Relaxed crystal structures

Ti2FeH2 (I4/mmm), relaxed in PBE:
{"group": "I4/mmm", "cell": {"a": 2.927, "c": 11.094}, "sites": [["Fe", "2a", 0, 0, 0], ["H", "4d", 0, 0.5, 0.25], ["Ti", "4e", 0, 0, 0.3631]]}

Sc2FeH2 (I4/mmm), relaxed in PBE:
{"group": "I4/mmm", "cell": {"a": 3.202, "c": 11.479}, "sites": [["Fe", "2a", 0, 0, 0], ["H", "4d", 0, 0.5, 0.25], ["Sc", "4e", 0, 0, 0.3622]]}

MgFe2P2 (I4/mmm), relaxed in PBE:
{"group": "I4/mmm", "cell": {"a": 3.8, "c": 8.986}, "sites": [["Mg", "2a", 0, 0, 0], ["Fe", "4d", 0, 0.5, 0.25], ["P", "4e", 0, 0, 0.3726]]}

FeBe2Al2 (I4/mmm), relaxed in PBE:
{"group": "I4/mmm", "cell": {"a": 2.863, "c": 14.519}, "sites": [["Fe", "2a", 0, 0, 0], ["Be", "4d", 0, 0.5, 0.25], ["Al", "4e", 0, 0, 0.4026]]}
